Relaxed surfaces of V2B3 (Cmcm)

Miller indices refer to the conventional cell with roughly a = 3.0 Å, b = 18.4 Å, c = 3.0 Å. A slab's termination, or an adsorbate's site, needn't be the most stable one. Unless it was free, the lattice is the bulk crystal's, which may come from another functional.

A (131) slab (36 B and 24 V atoms), relaxed in r2SCAN+rVV10:
60
Lattice="4.2308 0 0 1.0051 9.6933 0 0 0 25.5238" pbc="T T F"
B 2.72 1.788 7.326
B 2.723 8.558 7.443
V 0.56 2.347 7.593
B 1.633 5.754 7.587
B 1.653 0.504 7.74
V 4.776 9.405 7.801
V 3.696 6.619 7.942
B 1.587 7.401 7.862
V 2.664 3.888 8.066
B 0.54 4.56 8.066
B 0.646 1.005 9.274
B 4.841 7.856 9.366
V 2.744 1.653 9.516
B 3.775 5.067 9.519
V 2.708 8.674 9.715
V 1.651 5.888 9.862
V 0.614 3.207 10.008
B 4.829 9.479 9.976
B 3.784 6.7 10.11
B 2.733 3.851 10.245
B 2.785 0.321 11.289
B 2.746 7.162 11.407
V 0.663 0.959 11.507
B 1.697 4.375 11.553
V 4.859 7.967 11.696
V 3.805 5.193 11.841
V 2.771 2.514 12.017
B 2.743 8.787 11.971
B 1.698 6 12.117
B 0.655 3.142 12.237
B 1.706 9.322 13.287
B 4.894 6.464 13.407
V 2.815 0.257 13.507
B 3.848 3.677 13.553
V 2.786 7.271 13.682
V 1.732 4.497 13.828
V 0.693 1.812 14.016
B 4.894 8.089 13.971
B 3.845 5.301 14.116
B 2.801 2.449 14.235
B 3.859 8.612 15.279
B 2.808 5.764 15.414
B 1.762 2.985 15.548
V 1.746 9.256 15.516
V 0.71 6.576 15.662
V 3.884 3.789 15.809
V 2.842 1.118 16.008
B 2.816 7.397 16.005
B 0.71 1.766 16.249
B 1.75 4.608 16.158
B 1.821 7.904 17.458
V 3.928 8.576 17.457
V 2.896 5.845 17.582
V 1.816 3.059 17.722
B 0.774 5.063 17.662
B 3.933 2.267 17.784
V 0.796 0.424 17.93
B 0.728 6.71 17.936
B 3.868 3.906 18.081
B 2.866 0.982 18.198

A (170) slab (36 B and 24 V atoms), relaxed in r2SCAN+rVV10:
60
Lattice="2.9667 0 0 0 13.9766 0 0 0 25.1681" pbc="T T F"
B 2.225 2.079 7.305
B 0.742 6.024 7.353
B 2.225 9.926 7.373
V 2.225 13.809 7.638
V 0.742 3.713 7.728
B 2.225 5.375 7.727
B 0.742 1.438 7.762
V 2.225 7.61 7.788
B 0.742 9.286 7.757
V 0.742 11.503 7.797
B 2.225 4.317 9.246
B 2.225 12.244 9.242
B 0.742 8.259 9.286
V 2.225 2.126 9.498
V 0.742 5.996 9.63
V 2.225 9.933 9.672
V 0.742 13.858 9.685
B 0.742 3.692 9.96
B 2.225 7.684 9.962
B 0.742 11.645 9.959
B 2.225 0.575 11.221
B 2.225 6.566 11.264
B 0.742 10.532 11.278
V 2.225 4.371 11.472
V 0.742 8.265 11.61
V 2.225 12.233 11.609
V 0.742 2.162 11.702
B 2.225 9.964 11.932
B 0.742 13.942 11.921
B 0.742 5.95 11.958
B 2.225 2.857 13.21
B 2.225 8.841 13.247
B 0.742 12.819 13.236
V 2.225 6.645 13.466
V 2.225 0.542 13.558
V 0.742 10.551 13.559
V 0.742 4.436 13.696
B 0.742 2.241 13.904
B 0.742 8.232 13.947
B 2.225 12.252 13.89
B 0.742 1.122 15.206
B 2.225 5.114 15.209
B 2.225 11.138 15.209
V 2.225 2.811 15.538
V 2.225 8.925 15.483
V 0.742 12.85 15.497
V 0.742 6.68 15.67
B 2.225 0.548 15.882
B 0.742 4.489 15.922
B 0.742 10.539 15.926
V 0.742 1.197 17.38
B 0.742 3.431 17.441
V 2.225 5.094 17.44
B 2.225 7.368 17.406
V 2.225 11.281 17.371
B 2.225 13.497 17.411
V 0.742 8.974 17.53
B 2.225 2.782 17.815
B 0.742 12.857 17.795
B 0.742 6.727 17.863

A (151) slab (36 B and 24 V atoms), relaxed in r2SCAN+rVV10:
60
Lattice="4.2308 0 0 -1.1453 10.5761 0 0 0 24.9591" pbc="T T F"
B -0.516 5.801 7.306
V 0.498 3.946 7.476
B 2.63 4.584 7.696
B 0.577 8.576 7.708
V 1.542 6.599 7.847
B -0.563 7.368 7.906
B 2.764 0.85 8.134
V 2.628 9.336 8.215
B 0.519 10.123 8.321
V 0.593 1.411 8.491
V 2.712 2.848 9.13
B 1.62 4.779 9.112
B 0.585 3.43 9.539
B 2.694 7.535 9.47
V -0.494 5.524 9.577
B -0.493 10.345 9.898
B 1.628 6.269 9.985
V 0.564 8.268 9.962
V 2.752 0.334 10.279
B 2.685 9.011 10.368
B 3.77 3.697 10.92
V 0.617 1.782 11.019
B 0.594 6.467 11.34
B 2.732 2.359 11.354
V 1.65 4.445 11.373
B -0.456 5.183 11.801
V 2.712 7.198 11.773
B 1.643 9.278 11.758
V -0.481 9.856 12.103
B 0.595 7.947 12.207
B 1.695 2.63 12.752
V 2.771 0.721 12.856
B 0.647 1.3 13.201
V 3.809 3.379 13.186
B 2.746 5.395 13.158
B 1.697 4.111 13.619
V 0.641 6.132 13.587
B -0.441 8.219 13.605
V 1.674 8.796 13.94
B 2.751 6.88 14.04
B 3.837 1.567 14.592
V -0.462 10.244 14.68
V 1.727 2.31 14.997
B 0.662 4.308 14.974
B 2.784 0.232 15.061
V 2.785 5.054 15.382
B 1.705 7.147 15.42
B 3.828 3.043 15.489
B 0.67 5.799 15.847
V -0.421 7.73 15.829
V 1.697 9.166 16.468
B 1.771 0.455 16.638
V 3.893 1.242 16.744
B -0.474 9.727 16.825
B 2.853 3.209 17.053
V 0.749 3.979 17.112
B 1.714 2.001 17.251
B -0.339 5.993 17.263
V 1.793 6.632 17.483
B 2.806 4.776 17.653

A (010) slab (12 B and 8 V atoms), relaxed in r2SCAN+rVV10:
20
Lattice="2.9667 0 0 0 3.0163 0 0 0 31.2355" pbc="T T F"
V 2.225 0 7.348
B 0.742 1.508 7.921
B 2.225 1.508 8.857
V 0.742 0 9.76
B 2.225 1.508 10.605
B 0.742 1.508 11.468
V 2.225 0 12.335
B 0.742 1.508 13.194
B 2.225 1.508 14.136
V 0.742 0 14.793
V 2.225 1.508 16.442
B 0.742 0 17.099
B 2.225 0 18.041
V 0.742 1.508 18.901
B 2.225 0 19.767
B 0.742 0 20.63
V 2.225 1.508 21.476
B 0.742 0 22.378
B 2.225 0 23.314
V 0.742 1.508 23.888

A (111) slab (30 B and 20 V atoms), relaxed in r2SCAN+rVV10 with the first 17 atoms held:
50
Lattice="4.2308 0 0 -1.0752 9.2202 0 0 0 24.6608" pbc="T T F"
B -0.45 6.411 10.88
V 1.665 7.267 10.979
B -0.45 8.123 11.077
B 0.625 2.409 11.482
V 2.741 3.066 11.558
V 0.625 4.698 11.747
B 2.741 5.356 11.822
B 2.741 8.862 12.227
V 1.7 0.497 12.326
B 3.816 1.354 12.425
B 1.7 6.168 12.981
V -0.415 7.025 13.08
B 1.7 7.881 13.179
B 2.776 2.166 13.583
V 0.66 2.824 13.659
V 2.776 4.456 13.848
B 0.66 5.113 13.924
B 0.586 2.95 7.305
V 2.641 3.583 7.449
V 0.516 5.124 7.622
B 2.69 5.776 7.627
B 3.734 1.801 8.007
B 3.803 0.129 8.052
V 1.617 1.039 8.226
B 1.599 6.67 8.628
B 1.599 8.366 8.8
V -0.521 7.507 8.907
B 2.725 2.623 9.381
V 0.591 3.319 9.477
V 2.696 4.918 9.662
B 0.6 5.623 9.722
B 0.604 9.093 10.098
V 3.778 0.742 10.247
B 1.667 1.589 10.329
B 0.66 8.625 14.332
V 3.862 0.257 14.402
B 1.737 1.126 14.549
B -0.395 5.915 15.078
V 1.729 6.783 15.135
B -0.407 7.652 15.287
V 2.85 2.573 15.726
B 0.741 1.931 15.848
V 0.714 4.236 15.913
B 2.835 4.809 16.198
V 0.739 9.172 16.428
B 3.881 0.872 16.594
B 2.857 8.429 16.714
V -0.319 6.557 17.108
B 1.75 5.714 17.157
B 1.743 7.348 17.358

A (190) slab (42 B and 28 V atoms), relaxed in r2SCAN+rVV10:
70
Lattice="2.9667 0 0 0 16.3746 0 0 0 26.4425" pbc="T T F"
B 2.225 12.916 7.413
V 0.742 14.456 7.65
B 0.742 9.051 7.842
B 0.742 12.335 7.909
V 2.225 10.662 8.097
B 2.225 5.14 8.248
B 2.225 8.449 8.286
V 0.742 6.804 8.482
V 2.225 2.952 8.848
B 0.742 4.554 8.775
B 2.225 15.435 8.949
V 0.742 0.71 9.263
B 0.742 11.487 9.513
V 2.225 13.202 9.674
B 0.742 14.928 9.742
B 2.225 7.58 9.918
V 0.742 9.288 10.112
B 2.225 11.002 10.243
V 2.225 5.438 10.422
B 2.225 1.584 10.621
B 0.742 7.043 10.699
V 0.742 3.237 10.878
B 0.742 13.984 11.198
V 2.225 15.715 11.305
B 0.742 1.076 11.404
B 2.225 10.047 11.663
V 0.742 11.776 11.808
B 2.225 13.505 11.922
V 2.225 7.897 12.12
B 2.225 4.105 12.316
B 0.742 9.518 12.424
V 0.742 5.735 12.61
B 0.742 0.118 12.855
V 2.225 1.85 12.97
B 0.742 3.583 13.083
B 2.225 12.546 13.36
V 0.742 14.279 13.472
B 2.225 16.011 13.587
V 2.225 10.394 13.833
B 2.225 6.61 14.018
B 0.742 12.024 14.127
V 0.742 8.232 14.322
B 0.742 2.624 14.52
V 2.225 4.353 14.634
B 0.742 6.082 14.779
B 2.225 15.053 15.038
V 0.742 0.414 15.138
B 2.225 2.145 15.244
V 2.225 12.892 15.565
B 2.225 9.086 15.743
B 0.742 14.545 15.822
V 0.742 10.691 16.02
B 0.742 5.127 16.199
V 2.225 6.841 16.331
B 0.742 8.549 16.524
B 2.225 1.201 16.701
V 0.742 2.927 16.769
B 2.225 4.642 16.929
V 2.225 15.419 17.18
B 0.742 0.694 17.494
V 0.742 13.176 17.594
B 2.225 11.575 17.667
V 2.225 9.325 17.96
B 0.742 7.68 18.156
B 0.742 10.989 18.195
V 0.742 5.467 18.345
B 2.225 3.794 18.534
B 2.225 7.078 18.601
V 2.225 1.673 18.792
B 0.742 3.212 19.029

A (171) slab (42 B and 28 V atoms), relaxed in r2SCAN+rVV10:
70
Lattice="4.2308 0 0 0.935 11.7769 0 0 0 26.687" pbc="T T F"
V 3.645 11.058 7.433
B 1.703 1.106 7.506
B 1.542 11.625 7.684
V 3.76 1.804 8.16
B 1.656 2.565 8.345
B 2.794 3.788 8.319
V 0.617 4.465 8.937
V 1.638 9.772 8.934
B 4.779 11.607 9.145
B 2.737 5.224 9.159
B 3.835 6.54 9.166
B 3.739 10.227 9.358
V 1.665 7.04 9.596
V 1.722 0.501 9.709
B 0.682 2.498 9.909
B 3.847 1.174 10.225
V 2.786 3.153 10.505
V 3.786 8.328 10.481
B 2.693 10.264 10.737
B 1.728 5.202 10.755
B 1.663 8.864 10.944
B 0.676 3.815 11.019
V 3.827 5.7 11.21
V 4.815 10.935 11.314
B 2.815 1.155 11.594
B 2.704 11.594 11.855
V 0.698 1.811 12.134
V 1.695 7.011 12.171
B 3.864 3.867 12.434
B 4.848 8.922 12.354
B 3.812 7.531 12.591
B 2.816 2.484 12.676
V 1.74 4.385 12.859
V 2.738 9.587 12.915
B 1.665 11.598 13.22
B 4.857 10.249 13.467
V 2.849 0.482 13.772
V 3.847 5.685 13.828
B 2.77 7.586 14.011
B 1.774 2.539 14.096
B 0.738 1.148 14.333
B 1.722 6.203 14.253
V 3.892 3.058 14.516
V 0.657 8.259 14.553
B 3.817 10.253 14.832
B 2.772 8.914 15.093
V 1.707 10.911 15.373
V 1.759 4.37 15.477
B 3.923 1.206 15.743
B 0.679 6.255 15.668
B 3.859 4.867 15.932
B 3.829 11.583 15.95
V 1.8 1.742 16.206
V 2.801 6.917 16.182
B 1.739 8.896 16.462
B 0.674 7.572 16.778
V 3.865 9.569 16.978
V 3.921 3.03 17.091
B 2.782 11.62 17.329
B 1.751 3.53 17.521
B 2.85 4.846 17.528
B 1.742 10.24 17.542
V 0.739 5.605 17.75
V 3.948 0.298 17.753
B 3.931 7.505 18.342
B 2.793 6.281 18.368
V 1.827 8.266 18.527
B 4.979 10.222 19.003
B 3.883 8.964 19.181
V 2.876 10.789 19.254

A (1 15 0) slab (60 B and 40 V atoms), relaxed in r2SCAN+rVV10:
100
Lattice="2.9667 0 0 0 24.4061 0 0 0 28.3187" pbc="T T F"
V 0.742 18.847 7.426
B 2.225 17.283 7.501
B 0.742 16.819 8.1
B 2.225 20.06 8.509
V 0.742 21.663 8.535
V 2.225 15.226 8.619
B 0.742 13.598 8.69
B 2.225 13.098 9.243
B 0.742 19.724 9.396
V 0.742 0.055 9.626
B 2.225 22.85 9.613
V 2.225 18.014 9.661
V 0.742 11.528 9.764
B 0.742 16.314 9.845
B 2.225 9.852 9.865
B 0.742 9.385 10.498
B 0.742 22.514 10.493
B 2.225 1.244 10.716
V 0.742 2.851 10.721
B 2.225 15.987 10.656
V 2.225 20.793 10.78
V 2.225 7.835 10.889
V 0.742 14.284 10.869
B 2.225 12.576 11.016
B 0.742 19.087 11.008
B 0.742 0.901 11.584
B 2.225 4.05 11.786
V 0.742 5.728 11.753
B 2.225 18.768 11.81
V 2.225 10.581 11.935
B 0.742 12.207 11.888
V 2.225 23.587 11.877
V 0.742 17.055 12.039
B 0.742 21.876 12.126
B 2.225 15.338 12.239
B 0.742 3.706 12.659
V 0.742 8.527 12.825
B 2.225 6.859 12.905
B 2.225 21.557 12.935
V 2.225 1.984 12.961
V 2.225 13.327 13.112
B 0.742 14.973 13.089
B 0.742 0.265 13.219
V 0.742 19.835 13.171
B 2.225 18.119 13.407
B 0.742 6.518 13.773
V 2.225 4.797 14.031
V 0.742 11.32 14.022
B 2.225 24.354 14.027
B 2.225 9.668 14.057
B 0.742 3.078 14.291
V 2.225 16.111 14.297
B 0.742 17.763 14.262
V 0.742 22.634 14.288
B 2.225 20.913 14.546
B 0.742 9.312 14.912
B 2.225 2.761 15.1
V 2.225 7.596 15.147
B 2.225 12.459 15.23
V 0.742 14.105 15.207
V 0.742 1.041 15.357
B 0.742 5.875 15.384
B 0.742 20.572 15.414
V 2.225 18.904 15.494
B 2.225 23.726 15.66
B 0.742 12.093 16.08
B 2.225 5.556 16.193
V 2.225 10.376 16.279
V 0.742 3.844 16.441
B 2.225 15.224 16.431
V 0.742 16.851 16.383
B 0.742 8.664 16.509
B 0.742 23.382 16.533
V 2.225 21.703 16.566
B 2.225 2.125 16.734
B 2.225 8.344 17.31
B 0.742 14.856 17.303
V 2.225 13.148 17.45
V 0.742 19.597 17.43
V 0.742 6.638 17.538
V 2.225 0.175 17.598
B 0.742 1.782 17.603
B 0.742 11.445 17.662
B 2.225 4.918 17.825
B 2.225 18.046 17.821
B 2.225 11.118 18.473
B 0.742 17.579 18.454
V 2.225 15.903 18.555
V 2.225 2.97 18.693
B 0.742 4.581 18.706
V 0.742 9.417 18.658
B 2.225 7.707 18.923
B 0.742 14.334 19.076
B 2.225 13.833 19.629
V 0.742 12.206 19.699
V 2.225 5.768 19.783
B 0.742 7.371 19.809
B 2.225 10.612 20.218
B 0.742 10.148 20.817
V 2.225 8.584 20.892

A (1 11 0) slab (48 B and 32 V atoms), relaxed in r2SCAN+rVV10:
80
Lattice="2.9667 0 0 0 18.9501 0 0 0 27.2712" pbc="T T F"
B 2.225 15.957 7.424
V 0.742 17.519 7.529
B 0.742 15.428 7.967
B 0.742 12.159 8.189
V 2.225 13.786 8.304
B 2.225 11.599 8.684
B 2.225 18.615 8.746
B 2.225 8.302 8.933
V 0.742 1.256 8.967
V 0.742 9.979 9.023
B 0.742 7.766 9.508
B 0.742 14.728 9.644
B 0.742 18.178 9.583
V 2.225 6.18 9.721
V 2.225 16.443 9.652
B 2.225 2.319 10.162
V 0.742 3.988 10.334
B 2.225 10.877 10.385
V 0.742 12.593 10.433
B 2.225 14.311 10.414
B 0.742 1.875 10.994
V 2.225 0.136 11.086
V 2.225 8.789 11.074
B 0.742 17.356 11.113
B 0.742 10.411 11.21
B 2.225 4.974 11.612
V 0.742 6.64 11.722
B 2.225 13.485 11.912
V 0.742 15.219 11.907
B 2.225 16.947 11.874
B 0.742 4.534 12.434
B 0.742 1.059 12.542
V 2.225 2.796 12.488
V 2.225 11.385 12.552
B 0.742 13.025 12.716
B 2.225 7.633 13.076
V 0.742 9.28 13.228
B 2.225 0.643 13.31
V 0.742 17.854 13.347
B 2.225 16.117 13.386
V 2.225 5.445 13.925
B 0.742 7.182 13.885
B 0.742 3.706 13.961
V 2.225 14.019 14.043
B 0.742 15.666 14.195
B 2.225 10.274 14.556
B 2.225 3.29 14.729
V 0.742 11.913 14.719
V 0.742 1.553 14.783
B 2.225 18.765 14.838
B 0.742 6.352 15.397
V 2.225 8.08 15.364
B 0.742 9.814 15.36
V 2.225 16.659 15.549
B 0.742 18.325 15.659
B 2.225 12.888 16.061
V 0.742 4.213 16.185
B 2.225 5.943 16.158
V 0.742 14.51 16.198
B 2.225 2.473 16.277
V 2.225 10.706 16.838
V 2.225 0.36 16.937
B 0.742 8.988 16.858
B 0.742 12.422 16.886
B 0.742 2.03 17.11
V 0.742 6.855 17.619
B 2.225 8.571 17.627
V 0.742 17.119 17.55
B 2.225 5.121 17.688
B 2.225 15.533 17.763
V 2.225 13.32 18.248
V 2.225 3.093 18.304
B 0.742 14.997 18.339
B 0.742 4.684 18.525
B 0.742 11.7 18.587
V 0.742 9.513 18.967
B 2.225 11.14 19.082
B 2.225 7.871 19.305
V 2.225 5.78 19.742
B 0.742 7.342 19.847

A (0 10 1) slab (42 B and 28 V atoms), relaxed in r2SCAN+rVV10:
70
Lattice="3.0163 0 0 1.5081 17.4335 0 0 0 24.5308" pbc="T T F"
V 0 -0.001 7.342
B 3.016 10.701 7.541
B 3.016 14.098 7.474
B 3.016 9.019 7.574
V 1.508 12.446 7.644
B 3.016 15.906 7.561
B 3.016 3.9 7.729
B 3.016 5.58 7.688
V 1.508 7.313 7.792
V 1.508 2.194 7.919
V 1.508 14.956 8.764
B 3.016 11.593 9.017
B 3.016 8.211 9.112
V 1.508 9.901 9.078
B 3.016 13.349 9.067
B 3.016 1.299 9.23
B 3.016 3.055 9.243
V 1.508 4.783 9.235
B 3.016 6.483 9.163
V 3.016 17.139 9.446
V 1.508 12.457 10.409
B 3.016 9.094 10.596
B 3.016 10.85 10.609
B 3.016 3.954 10.73
B 3.016 5.677 10.694
V 1.508 7.38 10.654
B 3.016 0.525 10.816
V 1.508 2.241 10.789
B 1.508 16.193 10.781
V 3.016 14.585 11.012
V 1.508 9.941 11.951
B 3.016 3.146 12.247
V 1.508 4.855 12.199
B 3.016 6.578 12.167
B 3.016 8.33 12.176
B 3.016 1.43 12.284
V 3.016 17.155 12.331
B 1.508 13.68 12.355
B 1.508 15.432 12.364
V 3.016 12.068 12.58
V 1.508 7.425 13.519
V 1.508 2.335 13.741
B 3.016 4.051 13.715
B 3.016 0.622 13.801
B 3.016 5.816 13.75
B 1.508 16.332 13.837
B 1.508 11.16 13.922
B 1.508 12.915 13.935
V 3.016 14.629 13.876
V 3.016 9.552 14.122
V 1.508 4.871 15.085
B 3.016 1.521 15.288
B 3.016 3.277 15.301
V 3.016 17.226 15.296
B 1.508 13.799 15.419
B 1.508 15.527 15.368
B 1.508 8.66 15.464
B 1.508 10.416 15.514
V 3.016 12.109 15.453
V 3.016 7.054 15.767
V 1.508 2.382 16.612
V 3.016 14.696 16.738
B 3.016 0.676 16.802
B 1.508 16.43 16.843
V 3.016 9.563 16.887
B 1.508 6.103 16.97
B 1.508 11.309 16.99
B 1.508 12.991 16.957
B 1.508 7.911 17.057
V 3.016 4.577 17.189

A (0 12 1) slab (48 B and 32 V atoms), relaxed in r2SCAN+rVV10:
80
Lattice="3.0163 0 0 1.5081 20.0185 0 0 0 24.8179" pbc="T T F"
B 3.016 0.884 7.369
B 3.016 2.565 7.453
V 3.016 19.288 7.452
B 3.016 5.978 7.588
V 1.508 4.265 7.684
B 3.016 7.656 7.674
V 1.508 9.388 7.906
B 3.016 11.043 7.861
V 1.508 14.364 7.989
B 3.016 12.841 8.078
B 1.508 18.188 8.6
V 3.016 16.55 8.723
B 1.508 19.932 8.809
V 1.508 1.642 8.923
B 3.016 3.341 8.994
B 3.016 5.063 9.065
V 1.508 6.746 9.152
B 3.016 8.436 9.213
V 1.508 11.808 9.21
B 3.016 10.182 9.392
B 1.508 15.545 9.959
V 3.016 13.935 10.056
B 1.508 17.291 10.114
V 3.016 19.016 10.267
B 3.016 0.704 10.358
B 3.016 2.422 10.453
V 1.508 4.121 10.544
B 3.016 5.83 10.607
B 3.016 7.577 10.746
V 1.508 9.193 10.663
B 1.508 12.892 11.314
V 3.016 11.268 11.422
B 1.508 14.654 11.484
V 3.016 16.373 11.577
B 1.508 18.072 11.682
B 1.508 19.787 11.798
V 1.508 1.487 11.879
B 3.016 3.204 11.988
V 1.508 6.571 12.018
B 3.016 4.95 12.128
B 1.508 10.26 12.69
V 3.016 8.639 12.8
B 1.508 12.007 12.83
V 3.016 13.724 12.939
B 1.508 15.442 13.02
B 1.508 17.157 13.136
V 3.016 18.856 13.241
B 3.016 0.556 13.334
V 1.508 3.943 13.396
B 3.016 2.318 13.504
B 1.508 7.633 14.072
V 3.016 6.018 14.155
B 1.508 9.38 14.21
V 3.016 11.09 14.274
B 1.508 12.789 14.365
B 1.508 14.506 14.46
V 3.016 16.213 14.551
B 1.508 17.938 14.704
V 1.508 1.275 14.762
B 1.508 19.684 14.859
B 1.508 5.029 15.426
V 3.016 3.403 15.608
B 1.508 6.775 15.605
V 3.016 8.464 15.666
B 1.508 10.147 15.753
B 1.508 11.87 15.823
V 3.016 13.568 15.895
B 1.508 15.297 16.009
V 3.016 18.679 16.095
B 1.508 17.041 16.218
B 1.508 2.37 16.74
V 3.016 0.847 16.829
V 3.016 5.822 16.912
B 1.508 4.167 16.956
B 1.508 7.554 17.144
V 3.016 10.946 17.134
B 1.508 9.232 17.23
B 1.508 12.645 17.365
B 1.508 14.327 17.449
V 3.016 15.941 17.366
